Relaxed structures from a DFT study of these cases:
- Mo(CO)6 adsorbed on a full inhibitor layer of hexafluoroacetylacetone (enol) (bound by Hhfac → C5HO2F6* + ½ H2; 2.6 per nm²) on bare Mo(110)
- the reaction Mo(CO)6 → Mo(CO)5* + CO* at a full inhibitor layer of hexafluoroacetylacetone (enol) (bound by Hhfac → C5HO2F6* + ½ H2; 2.6 per nm²) on bare Mo(110)
- the reaction [C5HF6O2]* + Mo(CO)6 → [C5HF6O2]Mo(CO)5* + CO at a full inhibitor layer of hexafluoroacetylacetone (enol) (bound by Hhfac → C5HO2F6* + ½ H2; 2.6 per nm²) on bare Mo(110)
- Mo(CO)6 adsorbed on a full inhibitor layer of hexafluoroacetylacetone (enol) (bound by Hhfac → C5HO2F6* + ½ H2; 2.6 per nm²), less one molecule per cell, on bare Mo(110)
- the reaction Mo(CO)6 → Mo(CO)5* + CO* at a full inhibitor layer of hexafluoroacetylacetone (enol) (bound by Hhfac → C5HO2F6* + ½ H2; 2.6 per nm²), less one molecule per cell, on bare Mo(110)

They can include metastable forms and reference structures, such as a clean host or a free molecule. Learned potentials proposed many of the starting structures, and made any amorphous part.

A slab (C25F24H4Mo89O13), relaxed in r2SCAN+rVV10 with the first 44 atoms held:
155
Lattice="12.9631 0 0 -6.1003 11.8623 0 0 0 32.5" pbc="T T F"
Mo 6.482 0 6
Mo 9.15 0.539 6
Mo 11.819 1.078 6
Mo 1.525 1.618 6
Mo 4.194 2.157 6
Mo 6.863 2.696 6
Mo 9.532 3.235 6
Mo -0.762 3.774 6
Mo 1.906 4.314 6
Mo 4.575 4.853 6
Mo 7.244 5.392 6
Mo -3.05 5.931 6
Mo -0.381 6.47 6
Mo 2.288 7.01 6
Mo 4.957 7.549 6
Mo 7.625 8.088 6
Mo -2.669 8.627 6
Mo 0 9.166 6
Mo 2.669 9.706 6
Mo 5.338 10.245 6
Mo -4.957 10.784 6
Mo -2.288 11.323 6
Mo 0 0 8.223
Mo 2.669 0.539 8.223
Mo 5.338 1.078 8.223
Mo 8.007 1.618 8.223
Mo 10.676 2.157 8.223
Mo 0.381 2.696 8.223
Mo 3.05 3.235 8.223
Mo 5.719 3.774 8.223
Mo 8.388 4.314 8.223
Mo -1.906 4.853 8.223
Mo 0.763 5.392 8.223
Mo 3.431 5.931 8.223
Mo 6.1 6.47 8.223
Mo 8.769 7.01 8.223
Mo -1.525 7.549 8.223
Mo 1.144 8.088 8.223
Mo 3.813 8.627 8.223
Mo 6.482 9.166 8.223
Mo -3.813 9.706 8.223
Mo -1.144 10.245 8.223
Mo 1.525 10.784 8.223
Mo 4.194 11.323 8.223
Mo 9.154 0.533 10.4
Mo 11.801 1.085 10.445
Mo 9.545 3.23 10.445
Mo 1.914 4.297 10.449
Mo 4.565 4.875 10.449
Mo 9.89 5.941 10.436
Mo 2.306 7.033 10.448
Mo 4.984 7.56 10.428
Mo -2.679 8.641 10.412
Mo -0.013 9.174 10.431
Mo 2.669 9.7 10.448
Mo 0.395 11.84 10.422
Mo 1.493 1.6 10.487
Mo 4.174 2.123 10.471
Mo 6.85 2.704 10.502
Mo -0.757 3.79 10.503
Mo 7.232 5.381 10.495
Mo -0.371 6.46 10.501
Mo 7.633 8.084 10.458
Mo 5.352 10.248 10.482
Mo -4.943 10.798 10.504
Mo -2.282 11.329 10.479
Mo 3.478 5.984 12.536
Mo 8.823 7.073 12.535
Mo 1.499 10.748 12.52
Mo 7.972 1.62 12.605
Mo 10.667 2.124 12.552
Mo 0.216 2.693 12.646
Mo 3.065 3.229 12.555
Mo 5.59 3.763 12.635
Mo 0.942 5.434 12.647
Mo -1.479 7.511 12.571
Mo 3.838 8.627 12.626
Mo 6.508 9.105 12.602
Mo -3.777 9.704 12.613
Mo -1.09 10.271 12.577
Mo 4.166 11.311 12.632
Mo 12.852 0.021 12.731
Mo 2.655 0.564 12.74
Mo 5.413 1.053 12.702
Mo 6.171 6.468 12.667
Mo 1.196 8.071 12.678
Mo 8.509 4.278 12.781
Mo -2.027 4.877 12.78
O 0.087 4.288 14.122
O 6.608 4.875 14.071
O 2.703 2.016 14.326
O 5.431 2.368 14.319
O 6.754 10.449 14.304
O 1.019 6.885 14.359
O -3.546 11.037 14.365
C -0.294 7.314 14.514
C 6.706 1.874 14.562
C 7.835 2.851 14.609
C -1.325 6.254 14.616
C 4.316 9.993 14.589
C 5.486 10.963 14.553
C -1.061 4.808 14.73
C 7.686 4.307 14.769
H 3.419 10.61 14.786
F -1.301 9.446 15.021
F 6.34 7.872 15.083
H 8.653 2.492 15.228
H -2.167 6.531 15.246
C -0.417 8.473 15.496
C 2.749 1.853 15.613
C -3.599 11.256 15.639
F 5.596 0.124 15.71
C 4.235 9 15.668
F 0.744 9.103 15.652
F 7.768 0.13 15.777
F -0.383 0.878 15.778
C 6.681 0.925 15.752
F 2.633 4.208 15.753
F -3.838 8.907 15.827
C 5.493 11.823 15.803
F 10.753 3.067 15.874
F 10.422 0.594 15.952
C -1.346 4.094 16.037
F 8.503 6.179 15.983
F 4.715 6.734 15.965
C 5.303 7.936 15.971
C 7.888 4.976 16.106
C 2.618 0.635 16.254
C 2.988 3.113 16.44
F -0.228 3.558 16.542
O 3.301 8.992 16.478
C -3.773 10.041 16.542
F 6.708 5.211 16.7
F -0.896 8.136 16.687
F 4.284 3.24 16.761
F 6.643 1.585 16.915
F 8.608 4.223 16.93
F -1.864 4.915 16.95
F 5.673 11.084 16.914
F 5.858 8.147 17.158
H 2.61 0.646 17.337
F -4.897 10.136 17.26
O 0.825 5.99 17.412
F -2.758 9.945 17.407
F 2.294 3.078 17.579
C 1.462 6.864 17.793
C 1.191 9.749 18.428
O 0.336 10.51 18.44
Mo 2.667 8.325 18.534
C 4.021 6.827 18.842
O 4.709 5.948 19.099
C 3.998 9.676 19.344
O 4.748 10.384 19.833
C 2.007 7.936 20.343
O 1.614 7.709 21.4

A slab (C21F18H3Mo89O12), relaxed in r2SCAN+rVV10 with the first 44 atoms held:
143
Lattice="12.9631 0 0 -6.1003 11.8623 0 0 0 27.5" pbc="T T F"
Mo 6.482 0 6
Mo 9.15 0.539 6
Mo 11.819 1.078 6
Mo 1.525 1.618 6
Mo 4.194 2.157 6
Mo 6.863 2.696 6
Mo 9.532 3.235 6
Mo -0.762 3.774 6
Mo 1.906 4.314 6
Mo 4.575 4.853 6
Mo 7.244 5.392 6
Mo -3.05 5.931 6
Mo -0.381 6.47 6
Mo 2.288 7.01 6
Mo 4.957 7.549 6
Mo 7.625 8.088 6
Mo -2.669 8.627 6
Mo 0 9.166 6
Mo 2.669 9.706 6
Mo 5.338 10.245 6
Mo -4.957 10.784 6
Mo -2.288 11.323 6
Mo 0 0 8.223
Mo 2.669 0.539 8.223
Mo 5.338 1.078 8.223
Mo 8.007 1.618 8.223
Mo 10.676 2.157 8.223
Mo 0.381 2.696 8.223
Mo 3.05 3.235 8.223
Mo 5.719 3.774 8.223
Mo 8.388 4.314 8.223
Mo -1.906 4.853 8.223
Mo 0.763 5.392 8.223
Mo 3.431 5.931 8.223
Mo 6.1 6.47 8.223
Mo 8.769 7.01 8.223
Mo -1.525 7.549 8.223
Mo 1.144 8.088 8.223
Mo 3.813 8.627 8.223
Mo 6.482 9.166 8.223
Mo -3.813 9.706 8.223
Mo -1.144 10.245 8.223
Mo 1.525 10.784 8.223
Mo 4.194 11.323 8.223
Mo 6.493 0.001 10.441
Mo 9.152 0.543 10.402
Mo 1.505 1.598 10.415
Mo 9.565 3.197 10.432
Mo 1.921 4.298 10.44
Mo 4.578 4.887 10.446
Mo 2.292 7.031 10.445
Mo 7.624 8.059 10.449
Mo -2.692 8.622 10.425
Mo 2.647 9.739 10.405
Mo 11.811 1.055 10.483
Mo 4.187 2.133 10.467
Mo 6.858 2.696 10.507
Mo -0.748 3.769 10.492
Mo 7.244 5.358 10.48
Mo 9.891 5.926 10.45
Mo -0.383 6.449 10.517
Mo 4.979 7.568 10.492
Mo -0.03 9.161 10.456
Mo 5.336 10.232 10.516
Mo -4.958 10.792 10.472
Mo -2.265 11.333 10.462
Mo 2.996 3.221 12.489
Mo -3.746 9.669 12.526
Mo 1.497 10.782 12.51
Mo 0.073 0.006 12.621
Mo 10.638 2.092 12.584
Mo 0.288 2.682 12.641
Mo 5.551 3.825 12.64
Mo 3.41 5.916 12.592
Mo 8.788 7.011 12.593
Mo 3.675 8.641 12.632
Mo -1.121 10.266 12.572
Mo 2.624 0.55 12.666
Mo 5.334 1.093 12.697
Mo 7.972 1.645 12.674
Mo 8.48 4.281 12.7
Mo 0.906 5.443 12.665
Mo 6.132 6.476 12.672
Mo -1.545 7.513 12.677
Mo 1.209 8.095 12.655
Mo 6.622 9.103 12.707
Mo 4.139 11.302 12.711
Mo -2.022 4.81 12.768
O -0.019 4.264 14.065
O 6.485 10.586 14.2
O 5.343 2.421 14.288
O 6.129 4.985 14.261
O 0.819 6.874 14.29
O 5.889 7.944 14.297
C 6.658 2.039 14.571
C 7.692 3.109 14.63
C 7.417 4.567 14.599
C -0.497 7.223 14.61
C 4.578 8.308 14.597
C 5.175 10.862 14.641
C -1.468 6.119 14.686
C 4.244 9.728 14.691
C -1.166 4.682 14.76
O 2.655 0.573 14.929
F 3.668 6.13 14.99
F 8.284 6.694 15.226
H 8.531 2.853 15.273
H -2.327 6.364 15.301
H 3.358 9.928 15.288
F 5.663 0.153 15.565
C 3.947 7.375 15.592
F 0.29 9.235 15.585
C 7.932 5.442 15.71
F 12.301 0.774 15.786
C 6.616 1.1 15.755
C -0.514 8.168 15.786
C 5.302 11.64 15.919
F 7.775 0.47 15.96
F -1.758 8.639 16.02
C 2.652 0.411 16.081
F 10.754 2.961 16.07
C -1.276 3.933 16.082
F 2.79 7.819 16.068
F 10.246 0.298 16.331
F 9.023 4.952 16.297
F -0.103 3.342 16.372
F 4.74 7.083 16.616
F 7.023 5.664 16.655
F 6.294 1.739 16.896
F -0.095 7.578 16.918
F 5.76 10.85 16.924
F -1.562 4.751 17.102
O 8.225 9.07 17.253
C -4.306 10.074 17.573
C -1.595 11.05 18.044
Mo 2.632 0.037 18.055
O -0.557 10.587 18.134
C 0.783 0.903 18.357
C 3.498 1.872 18.418
O -0.212 1.384 18.63
O 3.973 2.894 18.586
C -3.515 11.426 20.073
O -3.545 11.151 21.177

A slab (C21F18H3Mo89O12), relaxed in r2SCAN+rVV10 with the first 44 atoms held:
143
Lattice="12.9631 0 0 -6.1003 11.8623 0 0 0 27.5" pbc="T T F"
Mo 6.482 0 6
Mo 9.15 0.539 6
Mo 11.819 1.078 6
Mo 1.525 1.618 6
Mo 4.194 2.157 6
Mo 6.863 2.696 6
Mo 9.532 3.235 6
Mo -0.762 3.774 6
Mo 1.906 4.314 6
Mo 4.575 4.853 6
Mo 7.244 5.392 6
Mo -3.05 5.931 6
Mo -0.381 6.47 6
Mo 2.288 7.01 6
Mo 4.957 7.549 6
Mo 7.625 8.088 6
Mo -2.669 8.627 6
Mo 0 9.166 6
Mo 2.669 9.706 6
Mo 5.338 10.245 6
Mo -4.957 10.784 6
Mo -2.288 11.323 6
Mo 0 0 8.223
Mo 2.669 0.539 8.223
Mo 5.338 1.078 8.223
Mo 8.007 1.618 8.223
Mo 10.676 2.157 8.223
Mo 0.381 2.696 8.223
Mo 3.05 3.235 8.223
Mo 5.719 3.774 8.223
Mo 8.388 4.314 8.223
Mo -1.906 4.853 8.223
Mo 0.763 5.392 8.223
Mo 3.431 5.931 8.223
Mo 6.1 6.47 8.223
Mo 8.769 7.01 8.223
Mo -1.525 7.549 8.223
Mo 1.144 8.088 8.223
Mo 3.813 8.627 8.223
Mo 6.482 9.166 8.223
Mo -3.813 9.706 8.223
Mo -1.144 10.245 8.223
Mo 1.525 10.784 8.223
Mo 4.194 11.323 8.223
Mo 6.495 -0.001 10.439
Mo 9.158 0.545 10.41
Mo 1.504 1.6 10.421
Mo 9.57 3.194 10.428
Mo 1.919 4.293 10.437
Mo 4.578 4.887 10.442
Mo 9.887 5.933 10.439
Mo 2.287 7.029 10.442
Mo 7.62 8.063 10.447
Mo -2.692 8.621 10.425
Mo 2.647 9.739 10.403
Mo 11.812 1.05 10.482
Mo 4.19 2.129 10.467
Mo 6.859 2.696 10.509
Mo -0.75 3.773 10.501
Mo 7.243 5.361 10.475
Mo -0.388 6.453 10.518
Mo 4.977 7.569 10.488
Mo -0.033 9.157 10.458
Mo 5.336 10.233 10.517
Mo -4.956 10.79 10.471
Mo -2.265 11.333 10.465
Mo 3.007 3.211 12.483
Mo -3.741 9.66 12.528
Mo 1.498 10.781 12.511
Mo 0.083 0.008 12.616
Mo 10.666 2.115 12.605
Mo 0.279 2.692 12.646
Mo 5.551 3.828 12.631
Mo 3.41 5.908 12.58
Mo 8.79 7.02 12.591
Mo 3.669 8.638 12.627
Mo -1.114 10.264 12.572
Mo 2.628 0.539 12.664
Mo 5.356 1.085 12.708
Mo 7.983 1.648 12.669
Mo 8.489 4.284 12.695
Mo 0.927 5.405 12.67
Mo 6.132 6.478 12.667
Mo -1.554 7.49 12.699
Mo 1.208 8.098 12.652
Mo 6.614 9.105 12.706
Mo 4.13 11.304 12.722
Mo -2.05 4.799 12.751
O 0.252 4.214 14.193
O 6.139 4.987 14.25
O 6.425 10.593 14.176
O 5.335 2.428 14.286
O 0.84 6.867 14.267
O 5.875 7.942 14.291
C 6.65 2.043 14.564
C 7.693 3.109 14.617
C 7.425 4.568 14.594
C -0.489 7.159 14.602
C 4.56 8.292 14.596
C -1.005 4.569 14.7
C -1.397 5.995 14.657
C 4.209 9.705 14.694
C 5.124 10.85 14.658
O 2.655 0.56 14.933
F 3.664 6.105 14.975
F 8.307 6.686 15.222
H 8.526 2.847 15.264
H -2.261 6.177 15.287
H 3.319 9.891 15.29
F 5.668 0.153 15.565
C 3.939 7.347 15.587
F 0.211 9.176 15.623
C 7.943 5.438 15.707
F 12.293 0.701 15.847
C 6.614 1.108 15.752
C -0.536 8.065 15.806
F 10.733 2.898 15.926
F 7.778 0.487 15.956
C -1.241 3.818 16.012
C 5.281 11.58 15.96
C 2.647 0.381 16.082
F 2.782 7.78 16.07
F -1.798 8.466 16.069
F 9.029 4.937 16.295
F 10.24 0.239 16.41
F -0.129 3.163 16.374
F 4.738 7.051 16.604
F 7.035 5.669 16.65
F 6.288 1.747 16.891
F -0.07 7.466 16.915
F 5.743 10.747 16.929
F -1.552 4.634 17.028
O 8.223 9.017 17.237
C -4.305 10.02 17.555
C -1.593 11.003 18.027
O -0.553 10.544 18.118
Mo -3.469 11.842 18.052
C 0.777 0.825 18.386
C 3.484 1.817 18.433
O 3.953 2.838 18.617
O -0.219 1.289 18.684
C -3.501 11.342 20.064
O -3.521 11.052 21.165

A slab (C21F18H3Mo89O12), relaxed in r2SCAN+rVV10 with the first 44 atoms held:
143
Lattice="12.9631 0 0 -6.1003 11.8623 0 0 0 27.5" pbc="T T F"
Mo 6.482 0 6
Mo 9.15 0.539 6
Mo 11.819 1.078 6
Mo 1.525 1.618 6
Mo 4.194 2.157 6
Mo 6.863 2.696 6
Mo 9.532 3.235 6
Mo -0.762 3.774 6
Mo 1.906 4.314 6
Mo 4.575 4.853 6
Mo 7.244 5.392 6
Mo -3.05 5.931 6
Mo -0.381 6.47 6
Mo 2.288 7.01 6
Mo 4.957 7.549 6
Mo 7.625 8.088 6
Mo -2.669 8.627 6
Mo 0 9.166 6
Mo 2.669 9.706 6
Mo 5.338 10.245 6
Mo -4.957 10.784 6
Mo -2.288 11.323 6
Mo 0 0 8.223
Mo 2.669 0.539 8.223
Mo 5.338 1.078 8.223
Mo 8.007 1.618 8.223
Mo 10.676 2.157 8.223
Mo 0.381 2.696 8.223
Mo 3.05 3.235 8.223
Mo 5.719 3.774 8.223
Mo 8.388 4.314 8.223
Mo -1.906 4.853 8.223
Mo 0.763 5.392 8.223
Mo 3.431 5.931 8.223
Mo 6.1 6.47 8.223
Mo 8.769 7.01 8.223
Mo -1.525 7.549 8.223
Mo 1.144 8.088 8.223
Mo 3.813 8.627 8.223
Mo 6.482 9.166 8.223
Mo -3.813 9.706 8.223
Mo -1.144 10.245 8.223
Mo 1.525 10.784 8.223
Mo 4.194 11.323 8.223
Mo 1.504 1.609 10.403
Mo 9.549 3.194 10.443
Mo 1.926 4.288 10.427
Mo 4.587 4.872 10.436
Mo 7.242 5.376 10.444
Mo 9.888 5.972 10.439
Mo 2.292 7.006 10.437
Mo 7.615 8.082 10.443
Mo -2.694 8.626 10.438
Mo 0.008 9.134 10.446
Mo 2.654 9.732 10.395
Mo -2.26 11.312 10.404
Mo 6.486 0.017 10.518
Mo 9.128 0.533 10.469
Mo 11.794 1.06 10.507
Mo 4.213 2.147 10.464
Mo 6.861 2.705 10.522
Mo -0.77 3.78 10.466
Mo -0.378 6.447 10.492
Mo 4.981 7.55 10.46
Mo 5.338 10.237 10.507
Mo -4.967 10.805 10.451
Mo 3.109 3.221 12.528
Mo 2.663 0.558 12.615
Mo 0.373 2.745 12.619
Mo 8.526 4.429 12.64
Mo 0.908 5.344 12.635
Mo 3.42 5.843 12.561
Mo 8.737 7.023 12.626
Mo 1.203 8.069 12.605
Mo 3.663 8.592 12.588
Mo -3.864 9.756 12.556
Mo -1.166 10.145 12.605
Mo 12.896 0.024 12.66
Mo 10.604 2.11 12.656
Mo 5.616 3.8 12.736
Mo -1.964 4.808 12.654
Mo 6.151 6.476 12.662
Mo 6.498 9.192 12.695
Mo 1.509 10.802 12.665
Mo 5.354 0.978 12.766
Mo 8.056 1.75 12.834
Mo -1.551 7.473 12.799
Mo 4.099 11.311 12.761
C 1.367 1.204 13.911
O 6.233 2.371 14.113
O 5.52 7.976 14.09
C -2.444 9.218 14.094
O 0.889 6.792 14.205
O -3.151 8.095 14.236
O 6.026 10.601 14.168
C -0.104 11.318 14.178
O 0.424 4.14 14.254
O 6.127 5.107 14.311
O 0.231 1.389 14.423
C -0.901 4.405 14.591
C -1.304 5.802 14.647
C 4.269 8.266 14.618
C 8.099 3.723 14.721
C 7.468 5.033 14.657
C -0.424 6.977 14.661
C 3.877 9.65 14.7
O 1.045 11.003 14.668
C 4.771 10.808 14.782
C 7.445 2.413 14.859
F 3.572 6.017 14.944
Mo -2.153 11.147 14.894
F 10.894 2.376 15.137
H -2.194 5.964 15.24
H 9.014 3.758 15.293
H 2.951 9.795 15.252
C 3.656 1.216 15.537
C 3.826 7.24 15.608
F 7.453 7.233 15.625
C -1.383 3.474 15.686
C 7.747 5.943 15.853
C -3.867 10.579 15.864
O 3.484 2.266 15.964
C -0.364 7.63 16.023
F 0.362 8.755 16.003
F 9.032 5.904 16.237
F 2.714 7.569 16.232
C 4.863 11.315 16.207
C 7.25 2.046 16.319
F 11.949 0.318 16.422
F -0.391 2.986 16.407
O -4.779 10.187 16.424
F 10.706 4.033 16.52
F 4.756 6.946 16.506
F -1.581 7.916 16.511
F 9.801 0.012 16.57
F 6.909 0.785 16.572
C -1.293 10.864 16.706
F 6.267 2.818 16.84
F 7.012 5.546 16.897
F 0.218 6.794 16.908
F 8.373 2.306 17.004
F 5.081 10.274 17.052
O -0.868 10.697 17.749
